Relaxed crystal structures

RaSr3Zr4O12 (I4mm), relaxed in r2SCAN+rVV10:
{"group": "I4mm", "cell": {"a": 8.303, "c": 8.304}, "sites": [["Ra", "2a", 0, 0, 0.0037], ["Sr", "2a", 0, 0, 0.4791], ["Sr", "4b", 0, 0.5, 0.4991], ["Zr", "8c", 0.2486, 0.2486, 0.7516], ["O", "8c", 0.2219, 0.2219, 0.505], ["O", "8d", 0.2524, 0, 0.2334], ["O", "8d", 0.2596, 0, 0.7836]]}

RaSr3Ti4O12 (Im-3m), relaxed in r2SCAN+rVV10:
{"group": "Im-3m", "cell": {"a": 7.867}, "sites": [["Ra", "2a", 0, 0, 0], ["Sr", "6b", 0, 0.5, 0.5], ["Ti", "8c", 0.25, 0.25, 0.25], ["O", "24h", 0, 0.2533, 0.2533]]}
